Relaxed structures from a DFT study of Ru at the coincidence interface of Rh(111) with Al-terminated α-Al2O3(0001)

They can include metastable forms and reference structures, such as a clean host or a free molecule. Learned potentials proposed many of the starting structures, and made any amorphous part.

A periodic cell (Rh107Ru), relaxed in r2SCAN:
108
Lattice="11.4019 0 0 0 11.4019 0 0 0 11.4019" pbc="T T T"
Rh 0.003 0 0
Rh 3.797 0 0
Ru 7.601 0 0
Rh 1.899 1.9 0
Rh 5.71 1.89 0
Rh 9.491 1.89 0
Rh 0.004 3.806 0
Rh 3.795 3.806 0
Rh 7.601 3.803 0
Rh 1.9 5.7 0
Rh 5.701 5.7 0
Rh 9.501 5.701 0
Rh 0.005 7.596 0
Rh 3.795 7.596 0
Rh 7.6 7.598 0
Rh 1.9 9.501 0
Rh 5.71 9.511 0
Rh 9.491 9.512 0
Rh 1.9 -0.001 1.901
Rh 5.71 0 1.89
Rh 9.491 0 1.891
Rh 3.802 1.899 1.899
Rh 7.601 1.89 1.891
Rh 11.399 1.899 1.899
Rh 1.9 3.799 1.901
Rh 5.701 3.798 1.899
Rh 9.5 3.798 1.899
Rh 3.801 5.7 1.901
Rh 7.601 5.701 1.901
Rh 11.4 5.701 1.901
Rh 1.9 7.602 1.901
Rh 5.701 7.603 1.899
Rh 9.5 7.603 1.899
Rh 3.802 9.502 1.899
Rh 7.601 9.512 1.89
Rh 11.399 9.502 1.899
Rh 0.005 0 3.806
Rh 3.795 0 3.806
Rh 7.601 0 3.804
Rh 1.9 1.901 3.8
Rh 5.701 1.899 3.798
Rh 9.5 1.899 3.798
Rh 3.801 3.8 3.8
Rh 7.601 3.806 3.806
Rh 11.401 3.8 3.8
Rh 1.9 5.701 3.801
Rh 5.7 5.7 3.8
Rh 9.502 5.7 3.8
Rh 3.801 7.602 3.8
Rh 7.601 7.596 3.806
Rh 11.401 7.602 3.8
Rh 1.9 9.5 3.8
Rh 5.702 9.502 3.798
Rh 9.5 9.502 3.798
Rh 1.9 0 5.701
Rh 5.7 0 5.701
Rh 9.501 0 5.701
Rh 3.801 1.901 5.701
Rh 7.601 1.9 5.701
Rh 11.4 1.901 5.701
Rh 1.9 3.8 5.701
Rh 5.699 3.799 5.701
Rh 9.502 3.8 5.701
Rh -0.001 5.701 5.701
Rh 3.8 5.701 5.701
Rh 7.601 5.7 5.701
Rh 1.9 7.601 5.701
Rh 5.7 7.602 5.701
Rh 9.502 7.602 5.701
Rh 3.801 9.501 5.701
Rh 7.6 9.501 5.701
Rh 11.4 9.5 5.701
Rh 0.004 0 7.596
Rh 3.795 -0.001 7.596
Rh 7.601 0 7.599
Rh 1.9 1.901 7.602
Rh 5.701 1.899 7.604
Rh 9.5 1.899 7.604
Rh 3.801 3.8 7.602
Rh 7.6 3.806 7.596
Rh 11.401 3.8 7.602
Rh 1.9 5.701 7.601
Rh 5.699 5.701 7.602
Rh 9.502 5.7 7.603
Rh 3.801 7.602 7.602
Rh 7.601 7.596 7.596
Rh 11.401 7.602 7.602
Rh 1.9 9.5 7.602
Rh 5.701 9.502 7.604
Rh 9.5 9.502 7.604
Rh 1.9 0 9.501
Rh 5.71 0 9.511
Rh 9.491 0 9.511
Rh 3.802 1.899 9.503
Rh 7.601 1.89 9.511
Rh 11.399 1.899 9.503
Rh 1.9 3.799 9.501
Rh 5.701 3.798 9.503
Rh 9.5 3.798 9.503
Rh 3.801 5.701 9.501
Rh 7.6 5.701 9.502
Rh 11.4 5.701 9.501
Rh 1.9 7.602 9.501
Rh 5.701 7.603 9.503
Rh 9.5 7.603 9.503
Rh 3.802 9.502 9.503
Rh 7.601 9.511 9.511
Rh 11.399 9.502 9.503

A periodic cell (Rh108Ru), relaxed in r2SCAN:
109
Lattice="11.4019 0 0 0 11.4019 0 0 0 11.4019" pbc="T T T"
Ru 1.926 0.717 0.006
Rh 5.744 1.896 0.001
Rh 9.462 1.893 0
Rh 7.602 3.798 0
Rh 4.048 3.882 -0.001
Rh 11.137 3.889 0.003
Rh 1.901 5.678 0.001
Rh 5.742 5.752 0.001
Rh 9.457 5.759 -0.001
Rh 0.002 7.583 0.003
Rh 7.602 7.585 0.001
Rh 1.9 9.441 0
Rh 5.75 9.402 0.002
Rh 9.459 9.41 0
Rh 11.127 11.307 0.001
Rh 7.603 11.373 0.001
Rh 0.02 1.886 1.881
Rh 3.778 1.882 1.877
Rh 7.602 1.887 1.915
Rh 5.728 3.793 1.924
Rh 9.472 3.794 1.929
Rh 3.814 5.696 1.913
Rh 7.601 5.694 1.912
Rh 11.391 5.694 1.913
Rh 1.9 7.585 1.899
Rh 5.713 7.583 1.92
Rh 9.491 7.584 1.921
Rh 3.813 9.479 1.912
Rh 7.603 9.477 1.914
Rh 11.39 9.477 1.913
Rh 5.739 11.377 1.935
Rh 9.471 11.379 1.931
Rh 1.903 3.883 2.155
Rh 1.894 11.302 2.191
Rh 1.901 1.894 3.843
Rh 5.71 1.888 3.809
Rh 9.493 1.889 3.811
Rh 3.827 3.792 3.829
Rh 7.601 3.785 3.802
Rh 11.377 3.794 3.83
Rh 5.713 5.686 3.811
Rh 9.491 5.688 3.813
Rh 1.9 5.754 3.843
Rh 3.819 7.583 3.813
Rh 7.602 7.586 3.815
Rh 11.383 7.585 3.813
Rh 1.902 9.405 3.848
Rh 5.713 9.483 3.813
Rh 9.491 9.483 3.813
Rh 3.832 11.378 3.835
Rh 7.603 11.39 3.804
Rh 11.368 11.38 3.837
Rh 3.815 1.886 5.701
Rh 7.602 1.888 5.702
Rh 11.389 1.887 5.702
Rh 1.901 3.799 5.701
Rh 5.702 3.784 5.701
Rh 9.502 3.784 5.702
Rh 3.814 5.693 5.701
Rh 7.601 5.673 5.702
Rh 11.391 5.696 5.701
Rh 1.901 7.585 5.702
Rh 5.715 7.586 5.701
Rh 9.489 7.586 5.701
Rh 3.815 9.476 5.702
Rh 7.602 9.499 5.701
Rh 11.388 9.478 5.702
Rh 1.901 11.373 5.702
Rh 5.704 11.391 5.701
Rh 9.499 11.39 5.702
Rh 1.9 1.894 7.561
Rh 5.711 1.888 7.592
Rh 9.494 1.889 7.594
Rh 3.829 3.792 7.572
Rh 7.601 3.785 7.601
Rh 11.379 3.795 7.574
Rh 5.713 5.687 7.59
Rh 9.491 5.687 7.59
Rh 1.9 5.756 7.558
Rh 3.821 7.584 7.59
Rh 7.602 7.586 7.588
Rh 11.385 7.585 7.59
Rh 1.902 9.407 7.557
Rh 5.714 9.482 7.59
Rh 9.491 9.483 7.591
Rh 3.833 11.378 7.567
Rh 7.603 11.39 7.599
Rh 11.37 11.38 7.568
Rh 1.907 3.886 9.243
Rh 1.896 11.305 9.217
Rh 0.023 1.886 9.524
Rh 3.781 1.883 9.522
Rh 7.603 1.886 9.488
Rh 5.728 3.792 9.477
Rh 9.472 3.795 9.476
Rh 3.814 5.696 9.49
Rh 7.601 5.695 9.491
Rh 11.391 5.694 9.49
Rh 1.902 7.583 9.504
Rh 5.713 7.584 9.482
Rh 9.491 7.585 9.483
Rh 3.813 9.48 9.491
Rh 7.604 9.477 9.489
Rh 11.39 9.477 9.49
Rh 5.739 11.378 9.466
Rh 9.471 11.379 9.473
Rh 1.881 2.872 11.398
Rh 3.8 7.585 11.4
Rh 4.101 11.299 11.401

A periodic cell (Al32O48Rh83Ru), relaxed in r2SCAN with the first 28 atoms held:
164
Lattice="8.0621 4.6547 0 -8.0621 4.6547 0 0 0 24.9" pbc="T T T"
O 1.308 0.843 20.363
O 2.65 3.04 20.363
O 0.077 3.103 20.363
O -2.723 3.17 20.363
O 5.339 3.17 20.363
O -3.954 5.43 20.363
O -1.381 5.367 20.363
O 4.108 5.43 20.363
O 6.681 5.367 20.363
O 1.308 5.498 20.363
O 2.65 7.694 20.363
O 0.077 7.758 20.363
Al -1.342 2.329 20.955
Al -5.374 4.656 20.955
Al 2.689 4.656 20.955
Al -1.342 6.983 20.955
Rh 0.012 1.549 23.277
Rh 2.687 1.564 23.277
Rh -4.019 3.876 23.277
Rh -1.344 3.892 23.277
Rh 1.336 3.872 23.277
Rh 4.043 3.876 23.277
Rh 6.718 3.892 23.277
Rh -2.695 6.2 23.277
Rh 0.012 6.203 23.277
Rh 2.687 6.219 23.277
Rh 5.367 6.2 23.277
Rh 1.336 8.527 23.277
Rh -1.342 0.788 0.542
Rh -5.374 3.116 0.543
Rh -2.678 3.096 0.54
Rh -0.012 3.099 0.542
Rh 2.689 3.116 0.54
Rh -6.709 5.423 0.542
Rh -4.043 5.426 0.539
Rh -1.343 5.443 0.54
Rh 1.353 5.423 0.54
Rh 4.019 5.426 0.539
Rh -2.678 7.75 0.543
Rh -0.012 7.754 0.541
Rh 0 0 2.714
Rh -4.032 2.328 2.71
Rh -1.344 2.328 2.73
Rh 1.344 2.328 2.709
Rh 4.032 2.328 2.711
Rh -5.375 4.656 2.73
Rh -2.688 4.655 2.709
Rh 0 4.654 2.71
Rh 2.688 4.655 2.731
Rh 5.375 4.656 2.708
Rh -1.343 6.983 2.73
Rh 1.343 6.982 2.708
Rh -2.691 1.554 4.915
Rh 0 1.551 4.923
Rh 2.69 1.554 4.914
Rh -6.719 3.88 4.924
Rh -4.031 3.88 4.921
Rh -1.344 3.879 4.921
Rh 1.344 3.879 4.922
Rh 4.032 3.88 4.921
Rh 6.718 3.88 4.923
Rh -2.687 6.207 4.922
Rh 0 6.202 4.914
Rh 2.686 6.207 4.921
Rh -1.335 0.773 7.129
Rh 1.337 0.771 7.13
Rh -5.369 3.102 7.118
Rh -2.684 3.102 7.126
Rh -0.001 3.109 7.118
Rh 2.685 3.103 7.125
Rh 5.371 3.1 7.119
Rh -4.035 5.429 7.125
Rh -1.343 5.434 7.125
Rh 1.345 5.434 7.126
Rh 4.032 5.429 7.125
Rh -0.001 7.767 7.129
Ru 0 0 9.32
Rh -4.03 2.327 9.319
Rh -1.336 2.315 9.295
Rh 1.335 2.315 9.282
Rh 4.03 2.328 9.319
Rh -5.39 4.654 9.295
Rh -2.688 4.655 9.287
Rh 0 4.656 9.319
Rh 2.687 4.655 9.3
Rh 5.389 4.654 9.282
Rh -1.337 6.996 9.295
Rh 1.337 6.996 9.282
Rh 2.615 1.512 11.484
Rh -0.001 1.624 11.468
Rh -1.42 3.837 11.478
Rh 1.414 3.834 11.479
Rh 6.653 3.843 11.467
Rh -4.032 3.963 11.478
Rh 4.031 3.963 11.479
Rh -2.617 6.162 11.478
Rh 2.61 6.165 11.479
Rh 5.441 6.164 11.485
Rh -0.001 6.285 11.485
Rh 1.404 8.495 11.467
Al 0 0 13.427
Al -4.032 2.328 13.422
Al 4.032 2.328 13.422
Al 0 4.654 13.422
O 2.571 1.523 13.815
O 0.034 1.667 13.82
O -1.461 3.849 13.813
O 1.428 3.791 13.814
O 6.601 3.851 13.82
O -3.998 3.996 13.814
O 4.065 3.996 13.814
O -2.602 6.12 13.814
O 5.458 6.12 13.815
O 2.569 6.178 13.814
O 0.033 6.322 13.815
O 1.427 8.446 13.821
Al -1.343 2.328 14.793
Al -5.375 4.655 14.793
Al 2.688 4.655 14.791
Al -1.343 6.983 14.793
Al 1.343 2.327 15.052
Al -2.687 4.655 15.05
Al 5.376 4.655 15.052
Al 1.344 6.983 15.052
O -1.338 0.874 15.981
O -2.606 3.05 15.978
O -0.087 3.061 15.979
O -5.368 3.201 15.979
O 2.694 3.201 15.978
O -6.636 5.378 15.981
O -4.118 5.387 15.978
O 1.426 5.377 15.978
O 3.944 5.388 15.978
O -1.338 5.528 15.978
O -2.606 7.704 15.979
O -0.087 7.714 15.981
Al 0.001 0.001 16.917
Al -4.03 2.328 16.916
Al 4.032 2.328 16.916
Al 0 4.655 16.916
Al -1.343 2.328 17.395
Al -5.374 4.655 17.395
Al 2.688 4.655 17.395
Al -1.343 6.983 17.395
O 0.02 1.446 18.186
O 2.771 1.623 18.186
O -4.011 3.773 18.186
O 4.051 3.773 18.186
O -1.26 3.95 18.186
O 1.242 3.916 18.186
O 6.802 3.95 18.187
O 0.02 6.1 18.186
O -2.789 6.244 18.186
O 5.273 6.244 18.186
O 2.771 6.277 18.186
O 1.242 8.571 18.187
Al 1.345 2.329 19.243
Al -2.686 4.656 19.243
Al 5.376 4.656 19.243
Al 1.345 6.983 19.243
Al 0.001 0.001 19.495
Al -4.03 2.328 19.494
Al 4.032 2.328 19.494
Al 0.001 4.656 19.494

A periodic cell (Al32O48Rh83Ru), relaxed in r2SCAN with the first 28 atoms held:
164
Lattice="8.0621 4.6547 0 -8.0621 4.6547 0 0 0 24.9" pbc="T T T"
O 1.308 0.843 20.363
O 2.65 3.04 20.363
O 0.077 3.103 20.363
O -2.723 3.17 20.363
O 5.339 3.17 20.363
O -3.954 5.43 20.363
O -1.381 5.367 20.363
O 4.108 5.43 20.363
O 6.681 5.367 20.363
O 1.308 5.498 20.363
O 2.65 7.694 20.363
O 0.077 7.758 20.363
Al -1.342 2.329 20.955
Al -5.374 4.656 20.955
Al 2.689 4.656 20.955
Al -1.342 6.983 20.955
Rh 0.012 1.549 23.277
Rh 2.687 1.564 23.277
Rh -4.019 3.876 23.277
Rh -1.344 3.892 23.277
Rh 1.336 3.872 23.277
Rh 4.043 3.876 23.277
Rh 6.718 3.892 23.277
Rh -2.695 6.2 23.277
Rh 0.012 6.203 23.277
Rh 2.687 6.219 23.277
Rh 5.367 6.2 23.277
Rh 1.336 8.527 23.277
Rh -1.343 0.789 0.542
Rh -5.374 3.116 0.54
Rh -2.677 3.095 0.542
Rh -0.012 3.098 0.542
Rh 2.689 3.116 0.54
Rh -6.709 5.423 0.543
Rh -4.043 5.426 0.539
Rh -1.343 5.443 0.543
Rh 1.354 5.423 0.54
Rh 4.019 5.426 0.542
Rh -2.677 7.75 0.54
Rh -0.012 7.753 0.539
Rh -0.001 0 2.712
Rh -4.03 2.328 2.712
Rh -1.343 2.328 2.733
Rh 1.343 2.328 2.709
Rh 4.031 2.327 2.712
Rh -5.375 4.655 2.729
Rh -2.688 4.654 2.709
Rh 0 4.654 2.712
Rh 2.688 4.655 2.729
Rh 5.375 4.655 2.709
Rh -1.343 6.982 2.729
Rh 1.344 6.982 2.709
Rh -2.687 1.552 4.925
Rh -0.001 1.552 4.924
Rh 2.686 1.552 4.921
Rh -6.719 3.879 4.922
Rh -4.034 3.881 4.914
Rh -1.344 3.877 4.924
Rh 1.347 3.881 4.915
Rh 4.032 3.879 4.92
Rh -2.687 6.205 4.921
Rh 0 6.206 4.921
Rh 2.687 6.206 4.921
Rh -1.345 8.529 4.914
Rh -1.342 0.784 7.131
Rh -5.372 3.102 7.125
Rh -2.68 3.098 7.132
Rh -0.009 3.1 7.132
Rh 2.686 3.102 7.125
Rh 5.374 3.105 7.125
Rh -6.713 5.428 7.119
Rh -4.029 5.43 7.125
Rh -1.344 5.436 7.118
Rh 1.341 5.429 7.125
Rh 4.026 5.428 7.119
Rh -0.001 7.761 7.124
Rh -0.007 0.013 9.317
Rh -4.017 2.327 9.317
Ru -1.345 2.328 9.311
Rh 1.327 2.324 9.283
Rh 4.031 2.327 9.32
Rh -2.678 4.641 9.283
Rh -0.009 4.643 9.317
Rh -5.375 4.655 9.299
Rh 2.686 4.654 9.299
Rh 5.381 4.668 9.283
Rh -1.345 6.983 9.299
Rh 1.343 6.981 9.284
Rh 2.612 1.51 11.482
Rh 0.001 1.64 11.468
Rh -1.425 3.836 11.468
Rh 1.417 3.837 11.485
Rh -4.035 3.963 11.486
Rh 4.03 3.961 11.481
Rh -2.619 6.162 11.48
Rh 2.611 6.164 11.48
Rh 5.449 6.158 11.468
Rh -0.001 6.289 11.48
Rh -1.419 8.487 11.486
Rh 1.413 8.489 11.479
Al 0 0 13.418
Al -4.031 2.328 13.418
Al 4.031 2.328 13.422
Al 0.001 4.655 13.418
O 2.57 1.523 13.814
O 0.034 1.666 13.817
O 1.428 3.791 13.815
O -1.459 3.851 13.817
O 6.6 3.85 13.814
O -3.997 3.996 13.814
O 4.065 3.996 13.814
O -2.603 6.119 13.815
O 5.457 6.12 13.816
O 2.571 6.178 13.815
O 0.034 6.322 13.815
O 1.427 8.447 13.815
Al -1.343 2.328 14.792
Al -5.374 4.655 14.792
Al 2.687 4.655 14.792
Al -1.343 6.983 14.792
Al 1.344 6.982 15.05
Al 1.343 2.327 15.051
Al -2.686 4.655 15.051
Al 5.375 4.656 15.051
O -1.338 0.874 15.979
O -2.605 3.05 15.979
O -0.087 3.06 15.979
O -5.368 3.201 15.978
O 2.694 3.2 15.978
O -6.636 5.377 15.979
O -4.117 5.388 15.978
O 1.425 5.377 15.978
O 3.944 5.387 15.979
O -1.338 5.529 15.98
O -2.606 7.705 15.977
O -0.087 7.715 15.978
Al 0.001 0 16.915
Al -4.03 2.328 16.915
Al 4.032 2.328 16.916
Al 0.001 4.655 16.915
Al -1.343 2.328 17.395
Al -5.374 4.656 17.395
Al 2.689 4.656 17.395
Al -1.343 6.982 17.395
O 0.02 1.445 18.186
O 2.771 1.623 18.186
O -4.011 3.773 18.186
O 4.051 3.773 18.186
O 1.243 3.917 18.186
O 6.802 3.95 18.186
O -1.26 3.95 18.186
O 0.021 6.1 18.186
O -2.789 6.244 18.186
O 5.273 6.244 18.186
O 2.771 6.277 18.186
O 1.242 8.571 18.186
Al 1.345 2.329 19.243
Al -2.686 4.656 19.243
Al 5.376 4.656 19.243
Al 1.345 6.983 19.243
Al 0.001 0.001 19.494
Al -4.03 2.328 19.494
Al 4.032 2.328 19.494
Al 0.001 4.656 19.494

A periodic cell (Al32O48Rh83Ru), relaxed in r2SCAN with the first 28 atoms held:
164
Lattice="8.0621 4.6547 0 -8.0621 4.6547 0 0 0 24.9" pbc="T T T"
O 1.308 0.843 20.363
O 2.65 3.04 20.363
O 0.077 3.103 20.363
O -2.723 3.17 20.363
O 5.339 3.17 20.363
O -3.954 5.43 20.363
O -1.381 5.367 20.363
O 4.108 5.43 20.363
O 6.681 5.367 20.363
O 1.308 5.498 20.363
O 2.65 7.694 20.363
O 0.077 7.758 20.363
Al -1.342 2.329 20.955
Al -5.374 4.656 20.955
Al 2.689 4.656 20.955
Al -1.342 6.983 20.955
Rh 0.012 1.549 23.277
Rh 2.687 1.564 23.277
Rh -4.019 3.876 23.277
Rh -1.344 3.892 23.277
Rh 1.336 3.872 23.277
Rh 4.043 3.876 23.277
Rh 6.718 3.892 23.277
Rh -2.695 6.2 23.277
Rh 0.012 6.203 23.277
Rh 2.687 6.219 23.277
Rh 5.367 6.2 23.277
Rh 1.336 8.527 23.277
Rh -1.343 0.788 0.543
Rh -5.373 3.116 0.54
Rh -2.677 3.095 0.54
Rh -0.011 3.098 0.542
Rh 2.688 3.116 0.542
Rh -6.708 5.423 0.542
Rh -4.042 5.426 0.542
Rh -1.343 5.443 0.54
Rh 1.354 5.423 0.543
Rh 4.019 5.426 0.539
Rh -2.677 7.75 0.54
Rh -0.012 7.753 0.54
Rh 0.001 0 2.712
Rh -4.031 2.327 2.712
Rh -1.343 2.328 2.73
Rh 1.344 2.328 2.712
Rh 4.031 2.328 2.712
Rh -5.375 4.655 2.73
Rh -2.688 4.655 2.708
Rh 0 4.654 2.712
Rh 2.688 4.655 2.73
Rh 5.375 4.655 2.708
Rh -1.343 6.982 2.731
Rh 1.344 6.982 2.708
Rh -2.686 1.552 4.922
Rh 0.002 1.552 4.925
Rh 2.686 1.553 4.925
Rh -4.031 3.88 4.921
Rh -1.348 3.881 4.914
Rh 1.343 3.878 4.926
Rh 4.035 3.881 4.915
Rh 6.718 3.88 4.922
Rh -2.688 6.207 4.923
Rh 0.001 6.206 4.922
Rh 2.687 6.205 4.921
Rh 1.344 8.529 4.915
Rh 1.344 0.784 7.133
Rh -5.373 3.107 7.125
Rh -2.685 3.101 7.125
Rh 0.007 3.1 7.133
Rh 2.681 3.099 7.133
Rh -4.028 5.428 7.119
Rh -1.34 5.43 7.125
Rh 1.345 5.435 7.119
Rh 4.027 5.43 7.125
Rh 6.715 5.429 7.119
Rh -2.689 7.755 7.125
Rh -0.001 7.761 7.125
Rh 0.007 0.013 9.318
Rh -4.031 2.328 9.32
Rh -1.329 2.327 9.297
Ru 1.344 2.327 9.298
Rh 4.017 2.326 9.318
Rh 0.008 4.643 9.318
Rh 2.677 4.643 9.297
Rh -5.382 4.67 9.297
Rh -2.687 4.653 9.285
Rh 5.374 4.654 9.285
Rh -1.344 6.982 9.298
Rh 1.344 6.982 9.285
Rh 2.608 1.505 11.47
Rh -0.002 1.64 11.47
Rh -1.423 3.839 11.486
Rh 1.419 3.833 11.47
Rh 6.643 3.837 11.48
Rh -4.031 3.96 11.481
Rh 4.035 3.963 11.485
Rh -2.617 6.162 11.479
Rh 2.613 6.165 11.481
Rh 5.443 6.162 11.48
Rh -0.001 6.289 11.479
Rh 1.413 8.485 11.486
Al -4.03 2.328 13.423
Al 4.032 2.329 13.418
Al -8.061 4.654 13.419
Al -0.001 4.655 13.418
O 2.572 1.524 13.816
O 0.034 1.666 13.815
O -1.461 3.849 13.814
O 1.426 3.793 13.816
O 6.602 3.85 13.815
O -3.997 3.996 13.815
O 4.065 3.996 13.815
O -2.604 6.119 13.817
O 5.46 6.119 13.814
O 2.57 6.177 13.814
O 0.034 6.322 13.816
O 1.429 8.447 13.815
Al -1.342 2.327 14.792
Al -5.374 4.656 14.792
Al 2.687 4.655 14.792
Al -1.343 6.982 14.792
Al 1.344 2.328 15.05
Al -2.687 4.655 15.051
Al 5.375 4.655 15.051
Al 1.344 6.982 15.051
O -1.337 0.874 15.979
O -2.605 3.05 15.978
O -0.087 3.06 15.979
O -5.368 3.201 15.978
O 2.694 3.201 15.979
O -6.636 5.377 15.978
O -4.118 5.387 15.98
O 1.426 5.378 15.979
O 3.945 5.388 15.978
O -1.337 5.528 15.979
O -2.605 7.705 15.979
O -0.086 7.715 15.978
Al 0.001 0.001 16.916
Al -4.03 2.328 16.916
Al 4.032 2.328 16.916
Al 0.001 4.655 16.916
Al -1.342 2.328 17.395
Al -5.373 4.656 17.395
Al 2.688 4.655 17.395
Al -1.343 6.983 17.395
O 0.021 1.445 18.186
O 2.771 1.623 18.186
O -4.011 3.773 18.186
O 4.052 3.773 18.186
O 1.242 3.916 18.186
O -1.26 3.95 18.186
O 6.802 3.95 18.186
O 0.02 6.1 18.186
O -2.789 6.244 18.186
O 5.274 6.244 18.186
O 2.772 6.277 18.186
O 1.243 8.571 18.186
Al 1.345 2.329 19.243
Al -2.686 4.655 19.243
Al 5.376 4.656 19.243
Al 1.345 6.983 19.243
Al 0.001 0.001 19.494
Al -4.03 2.328 19.494
Al 4.032 2.328 19.494
Al 0.001 4.656 19.494

A periodic cell (Al32O48Rh83Ru), relaxed in r2SCAN with the first 28 atoms held:
164
Lattice="8.0621 4.6547 0 -8.0621 4.6547 0 0 0 24.9" pbc="T T T"
O 1.308 0.843 20.363
O 2.65 3.04 20.363
O 0.077 3.103 20.363
O -2.723 3.17 20.363
O 5.339 3.17 20.363
O -3.954 5.43 20.363
O -1.381 5.367 20.363
O 4.108 5.43 20.363
O 6.681 5.367 20.363
O 1.308 5.498 20.363
O 2.65 7.694 20.363
O 0.077 7.758 20.363
Al -1.342 2.329 20.955
Al -5.374 4.656 20.955
Al 2.689 4.656 20.955
Al -1.342 6.983 20.955
Rh 0.012 1.549 23.277
Rh 2.687 1.564 23.277
Rh -4.019 3.876 23.277
Rh -1.344 3.892 23.277
Rh 1.336 3.872 23.277
Rh 4.043 3.876 23.277
Rh 6.718 3.892 23.277
Rh -2.695 6.2 23.277
Rh 0.012 6.203 23.277
Rh 2.687 6.219 23.277
Rh 5.367 6.2 23.277
Rh 1.336 8.527 23.277
Rh -1.343 0.789 0.543
Rh -5.373 3.116 0.541
Rh -2.677 3.097 0.543
Rh -0.012 3.099 0.541
Rh 2.689 3.117 0.541
Rh -6.708 5.423 0.542
Rh -4.042 5.426 0.541
Rh -1.342 5.444 0.542
Rh 1.354 5.423 0.542
Rh 4.02 5.426 0.543
Rh -2.677 7.752 0.541
Rh -0.011 7.754 0.541
Rh 0.002 0 2.713
Rh -4.03 2.328 2.714
Rh -1.343 2.329 2.732
Rh 1.344 2.328 2.71
Rh 4.032 2.329 2.712
Rh -5.373 4.655 2.732
Rh -2.687 4.657 2.711
Rh 0 4.655 2.712
Rh 2.687 4.655 2.733
Rh 5.375 4.656 2.711
Rh -1.342 6.984 2.731
Rh 1.345 6.983 2.71
Rh -2.686 1.552 4.924
Rh 0.001 1.553 4.923
Rh 2.688 1.552 4.924
Rh -6.719 3.881 4.919
Rh -4.03 3.878 4.924
Rh -1.343 3.878 4.924
Rh 1.348 3.881 4.918
Rh 4.034 3.88 4.924
Rh 6.718 3.88 4.924
Rh -2.686 6.203 4.917
Rh 0.001 6.207 4.923
Rh 2.689 6.208 4.924
Rh -1.342 0.777 7.125
Rh 1.345 0.777 7.125
Rh -5.373 3.105 7.121
Rh -2.684 3.103 7.128
Rh 0.002 3.105 7.12
Rh 2.69 3.106 7.125
Rh -4.031 5.432 7.124
Rh -1.342 5.432 7.125
Rh 1.346 5.431 7.124
Rh 4.033 5.431 7.129
Rh -2.685 7.755 7.121
Rh -0.001 7.76 7.125
Rh -4.026 2.326 9.344
Rh -1.351 2.326 9.328
Rh 1.342 2.327 9.287
Rh 4.032 2.33 9.32
Rh -8.056 4.653 9.317
Rh -5.373 4.656 9.3
Rh -2.688 4.661 9.286
Rh 0 4.655 9.321
Rh 2.682 4.655 9.3
Rh 5.374 4.666 9.316
Rh -1.344 6.986 9.301
Rh 1.346 6.982 9.286
Ru 5.469 6.148 11.432
Rh -0.009 1.641 11.494
Rh -1.431 3.83 11.495
Rh 1.418 3.832 11.48
Rh 6.634 3.843 11.494
Rh -4.031 3.957 11.491
Rh 4.033 3.977 11.493
Rh -5.448 6.162 11.483
Rh -2.612 6.162 11.481
Rh 2.618 6.169 11.491
Rh 0.004 6.29 11.482
Rh 1.416 8.49 11.481
Al -4.038 2.333 13.425
Al -8.056 4.652 13.42
Al 0.006 4.658 13.416
Al -4.03 6.979 13.417
O 2.571 1.524 13.82
O 0.037 1.666 13.815
O 1.428 3.791 13.822
O -1.458 3.854 13.812
O 6.604 3.85 13.817
O -3.996 3.999 13.821
O 4.065 3.995 13.814
O -2.602 6.12 13.82
O 5.469 6.122 13.761
O 2.569 6.176 13.821
O 0.035 6.324 13.82
O 1.431 8.445 13.823
Al -1.344 2.328 14.782
Al -5.374 4.657 14.797
Al 2.688 4.654 14.795
Al -1.342 6.981 14.795
Al 5.376 4.651 15.045
Al 1.345 2.329 15.054
Al -2.687 4.658 15.052
Al 1.344 6.983 15.056
O -1.34 0.874 15.967
O -2.608 3.045 15.966
O -0.09 3.059 15.978
O -5.368 3.202 15.982
O 2.695 3.203 15.982
O -6.637 5.379 15.981
O -4.117 5.388 15.983
O 1.428 5.377 15.984
O 3.95 5.392 15.968
O -1.337 5.528 15.981
O -2.605 7.705 15.979
O -0.087 7.715 15.982
Al -0.001 0.002 16.915
Al -4.03 2.328 16.916
Al 4.033 2.329 16.918
Al 0 4.655 16.917
Al -1.342 2.329 17.392
Al -5.374 4.656 17.398
Al 2.686 4.654 17.398
Al -1.342 6.983 17.397
O 0.019 1.445 18.183
O 2.771 1.623 18.188
O -4.009 3.772 18.185
O 4.052 3.774 18.185
O -1.261 3.95 18.184
O 1.241 3.915 18.187
O 6.802 3.951 18.185
O 0.021 6.1 18.187
O -2.788 6.245 18.187
O 5.274 6.244 18.183
O 2.773 6.277 18.185
O 1.242 8.571 18.187
Al 1.345 2.328 19.244
Al -2.686 4.656 19.244
Al 5.376 4.656 19.244
Al 1.345 6.983 19.244
Al 0.001 0.001 19.495
Al -4.029 2.328 19.495
Al 4.032 2.328 19.496
Al 0.001 4.656 19.495
